Relaxed structures: Fm-3m PbTe(100) on R-3c LaAlO3(01-12)

5 cells of PbTe(100) on 4 of LaAlO3(01-12), with [031] along [01-1-1]; the film is strained by +4.0% and +3.8% in the plane and −0.6% along its normal. The learned potential PET-MAD placed the film on the substrate, for up to three pairs of terminations. DFT then relaxed up to 6 Å on each side of the interface, with the rest of the substrate held and the rest of the film rigid, and the same atoms of each slab alone.

The interface (40 Al, 40 La, 120 O, 35 Pb and 35 Te atoms), relaxed in r2SCAN+rVV10:
270
Lattice="10.6788 0 0 0 10.6992 0 0 0 56" pbc="T T F"
O 5.307 0.325 7.525
O 10.646 0.325 7.525
O 5.307 5.674 7.525
O 10.646 5.674 7.525
La 5.307 2.429 7.797
La 10.646 2.429 7.797
La 5.307 7.779 7.797
La 10.646 7.779 7.797
O 1.272 3.896 9.317
O 3.967 3.921 9.308
O 6.611 3.896 9.317
O 9.306 3.921 9.308
Al 5.299 5.266 9.317
Al 10.639 5.266 9.317
O 1.272 9.245 9.317
O 6.611 9.245 9.317
O 3.967 9.271 9.308
O 9.306 9.271 9.308
Al 5.299 10.616 9.317
Al 10.639 10.616 9.317
O 1.316 1.389 9.558
O 3.975 1.41 9.561
O 6.655 1.389 9.558
O 9.315 1.41 9.561
Al 2.634 2.71 9.642
Al 7.973 2.71 9.642
O 1.316 6.739 9.558
O 6.655 6.739 9.558
O 3.975 6.76 9.561
O 9.315 6.76 9.561
Al 2.634 8.059 9.642
Al 7.973 8.059 9.642
La 2.624 0.03 11.257
La 7.963 0.03 11.257
O 5.309 5.194 11.289
O 10.648 5.194 11.289
La 2.624 5.379 11.257
La 7.963 5.379 11.257
O 5.309 10.543 11.289
O 10.648 10.543 11.289
La 5.296 2.684 11.382
La 10.635 2.684 11.382
O 2.642 2.849 11.41
O 7.981 2.849 11.41
La 5.296 8.033 11.382
La 10.635 8.033 11.382
O 2.642 8.198 11.41
O 7.981 8.198 11.41
O 3.899 1.262 13.13
O 9.238 1.262 13.13
O 1.229 1.413 13.13
O 6.568 1.413 13.13
O 3.899 6.612 13.13
O 9.238 6.612 13.13
O 1.229 6.762 13.13
O 6.568 6.762 13.13
Al 5.309 0 13.236
Al 10.648 0 13.236
Al 2.639 2.675 13.236
Al 7.979 2.675 13.236
Al 5.309 5.35 13.236
Al 10.648 5.35 13.236
Al 2.639 8.024 13.236
Al 7.979 8.024 13.236
O 4.049 3.937 13.343
O 9.389 3.937 13.343
O 1.38 4.087 13.343
O 6.719 4.087 13.343
O 4.049 9.287 13.343
O 9.389 9.287 13.343
O 1.38 9.437 13.343
O 6.719 9.437 13.343
La 2.644 0 15.126
La 7.984 0 15.126
O 5.314 0.15 15.126
O 10.653 0.15 15.126
O 2.644 2.524 15.126
O 7.984 2.524 15.126
La 5.314 2.675 15.126
La 10.653 2.675 15.126
La 2.644 5.35 15.126
La 7.984 5.35 15.126
O 5.314 5.5 15.126
O 10.653 5.5 15.126
O 2.644 7.874 15.126
O 7.984 7.874 15.126
La 5.314 8.024 15.126
La 10.653 8.024 15.126
O 1.239 3.937 16.909
O 6.579 3.937 16.909
O 3.909 4.087 16.909
O 9.248 4.087 16.909
O 1.239 9.287 16.909
O 6.579 9.287 16.909
O 3.909 9.437 16.909
O 9.248 9.437 16.909
Al 5.319 0 17.015
Al 10.659 0 17.015
Al 2.649 2.675 17.015
Al 7.989 2.675 17.015
Al 5.319 5.35 17.015
Al 10.659 5.35 17.015
Al 2.649 8.024 17.015
Al 7.989 8.024 17.015
O 1.39 1.262 17.122
O 6.729 1.262 17.122
O 4.06 1.413 17.122
O 9.399 1.413 17.122
O 1.39 6.612 17.122
O 6.729 6.612 17.122
O 4.06 6.762 17.122
O 9.399 6.762 17.122
La 2.654 0 18.905
La 7.994 0 18.905
La 5.324 2.675 18.905
La 10.664 2.675 18.905
O 2.654 2.825 18.905
O 7.994 2.825 18.905
O 5.324 5.199 18.905
O 10.664 5.199 18.905
La 2.654 5.35 18.905
La 7.994 5.35 18.905
La 5.324 8.024 18.905
La 10.664 8.024 18.905
O 2.654 8.175 18.905
O 7.994 8.175 18.905
O 5.324 10.549 18.905
O 10.664 10.549 18.905
O 3.919 1.262 20.688
O 9.258 1.262 20.688
O 1.249 1.413 20.688
O 6.589 1.413 20.688
O 3.919 6.612 20.688
O 9.258 6.612 20.688
O 1.249 6.762 20.688
O 6.589 6.762 20.688
Al 5.328 0 20.805
Al 10.667 0.001 20.805
Al 2.661 2.676 20.78
Al 7.998 2.677 20.77
Al 10.669 5.348 20.804
Al 5.33 5.35 20.805
Al 2.66 8.027 20.779
Al 7.996 8.029 20.77
O 4.069 3.942 20.902
O 9.408 3.942 20.897
O 1.403 4.092 20.914
O 6.74 4.095 20.906
O 4.066 9.295 20.902
O 9.406 9.296 20.897
O 1.398 9.444 20.913
O 6.738 9.446 20.902
O 7.989 2.528 22.622
La 0.014 2.671 22.643
La 5.33 2.671 22.64
O 2.652 7.877 22.641
O 7.986 7.89 22.619
La 0.013 8.022 22.637
La 5.329 8.02 22.648
O 5.346 0.137 22.734
O 10.67 0.138 22.741
O 2.662 2.524 22.65
O 5.338 5.48 22.734
O 10.665 5.48 22.723
La 2.672 5.338 22.788
La 8.011 5.341 22.77
La 2.656 10.687 22.793
La 8.004 10.682 22.77
Al 8.016 2.654 24.387
Al 2.679 8.01 24.442
Al 8.012 8.003 24.391
O 3.996 9.316 24.449
Al 2.677 2.668 24.456
O 6.672 3.949 24.527
O 1.319 3.956 24.477
O 4.016 3.979 24.5
O 9.334 3.967 24.494
O 1.31 9.31 24.531
O 6.659 9.295 24.535
O 9.325 9.315 24.484
O 9.37 6.784 24.638
Al 5.301 0.012 24.674
Al 10.651 0.035 24.704
O 1.327 1.407 24.709
O 4.045 1.446 24.669
O 6.684 1.395 24.699
O 9.357 1.437 24.675
Al 0.003 5.384 24.66
Al 5.329 5.388 24.682
O 1.333 6.76 24.651
O 4.055 6.798 24.684
O 6.688 6.753 24.67
La 5.403 2.726 26.203
La 0.011 2.77 26.215
La 5.431 8.082 26.249
La 10.666 8.082 26.189
O 10.672 5.188 26.511
O 5.192 10.474 26.525
O 5.368 5.226 26.571
O 10.552 10.513 26.585
Te 2.751 2.972 28.045
Te 2.7 7.916 28.157
Pb 3.999 0.114 28.391
Pb 4.383 5.422 28.533
Te 8.262 7.51 28.63
Pb 0.341 5.645 28.659
Pb 9.64 10.459 28.67
Te 6.791 1.13 29.018
Pb 7.354 4.18 29.308
Te 9.983 2.923 29.416
Pb 8.53 7.425 32.12
Pb 6.516 0.726 32.206
Te 3.364 2.032 32.2
Te 1.002 6.325 32.212
Te 5.342 8.489 32.176
Te 9.704 10.581 32.247
Pb 0.386 2.852 32.343
Te 7.319 4.376 32.271
Pb 2.196 9.227 32.311
Pb 4.24 5.099 32.353
Te 6.409 0.963 35.415
Pb 3.205 2.033 35.415
Te 0.001 3.103 35.415
Pb 7.477 4.173 35.415
Te 4.273 5.243 35.415
Pb 1.069 6.313 35.415
Te 8.544 7.383 35.415
Pb 5.341 8.453 35.415
Te 2.137 9.523 35.415
Pb 9.612 10.593 35.415
Pb 6.409 0.963 38.651
Te 3.205 2.033 38.651
Pb 0.001 3.103 38.651
Te 7.477 4.173 38.651
Pb 4.273 5.243 38.651
Te 1.069 6.313 38.651
Pb 8.544 7.383 38.651
Te 5.341 8.453 38.651
Pb 2.137 9.523 38.651
Te 9.612 10.593 38.651
Te 6.409 0.963 41.886
Pb 3.205 2.033 41.886
Te 0.001 3.103 41.886
Pb 7.477 4.173 41.886
Te 4.273 5.243 41.886
Pb 1.069 6.313 41.886
Te 8.544 7.383 41.886
Pb 5.341 8.453 41.886
Te 2.137 9.523 41.886
Pb 9.612 10.593 41.886
Pb 6.424 0.962 45.34
Te 3.197 2.024 45.262
Pb 0.017 3.101 45.34
Te 7.468 4.164 45.262
Pb 4.288 5.241 45.34
Te 1.061 6.304 45.262
Pb 8.56 7.381 45.34
Te 5.333 8.444 45.262
Pb 2.153 9.521 45.34
Te 9.604 10.584 45.262
Pb 3.209 2.037 48.29
Pb 7.481 4.177 48.29
Pb 1.073 6.317 48.29
Pb 5.345 8.457 48.29
Pb 9.616 10.597 48.29
Te 6.412 0.952 48.421
Te 0.005 3.092 48.421
Te 4.277 5.231 48.421
Te 8.548 7.371 48.421
Te 2.141 9.511 48.421

The strained slab of Fm-3m PbTe(100) alone (35 Pb and 35 Te atoms), relaxed in r2SCAN+rVV10:
70
Lattice="10.6788 0 0 0 10.6992 0 0 0 33.6" pbc="T T F"
Te 6.38 1.062 7.068
Te 10.651 3.202 7.066
Te 4.235 5.34 7.066
Te 8.506 7.48 7.068
Te 2.101 9.62 7.068
Pb 3.289 1.835 7.205
Pb 7.568 3.979 7.206
Pb 1.153 6.122 7.205
Pb 5.417 8.255 7.206
Pb 9.687 10.396 7.206
Pb 6.433 0.887 10.175
Te 3.184 2.106 10.246
Pb 0.028 3.028 10.174
Te 7.452 4.246 10.248
Pb 4.296 5.169 10.174
Te 1.044 6.386 10.248
Pb 8.565 7.308 10.175
Te 5.316 8.526 10.248
Pb 2.158 9.447 10.175
Te 9.588 10.666 10.248
Te 6.417 0.932 13.557
Pb 3.213 2.002 13.557
Te 0.009 3.072 13.557
Pb 7.484 4.142 13.557
Te 4.281 5.212 13.557
Pb 1.077 6.282 13.557
Te 8.552 7.352 13.557
Pb 5.349 8.422 13.557
Te 2.145 9.492 13.557
Pb 9.62 10.561 13.557
Pb 6.417 0.932 16.793
Te 3.213 2.002 16.793
Pb 0.009 3.072 16.793
Te 7.484 4.142 16.793
Pb 4.281 5.212 16.793
Te 1.077 6.282 16.793
Pb 8.552 7.352 16.793
Te 5.349 8.422 16.793
Pb 2.145 9.492 16.793
Te 9.62 10.561 16.793
Te 6.417 0.932 20.028
Pb 3.213 2.002 20.028
Te 0.009 3.072 20.028
Pb 7.484 4.142 20.028
Te 4.281 5.212 20.028
Pb 1.077 6.282 20.028
Te 8.552 7.352 20.028
Pb 5.349 8.422 20.028
Te 2.145 9.492 20.028
Pb 9.62 10.561 20.028
Te 3.205 1.993 23.404
Te 7.476 4.133 23.404
Te 1.069 6.273 23.404
Te 5.341 8.413 23.404
Te 9.612 10.553 23.404
Pb 6.432 0.93 23.482
Pb 0.025 3.07 23.482
Pb 4.297 5.21 23.482
Pb 8.568 7.35 23.482
Pb 2.161 9.49 23.482
Pb 3.217 2.006 26.433
Pb 7.489 4.146 26.433
Pb 1.081 6.286 26.433
Pb 5.353 8.426 26.433
Pb 9.624 10.565 26.433
Te 6.42 0.921 26.563
Te 0.013 3.061 26.563
Te 4.285 5.2 26.563
Te 8.556 7.34 26.563
Te 2.149 9.48 26.563
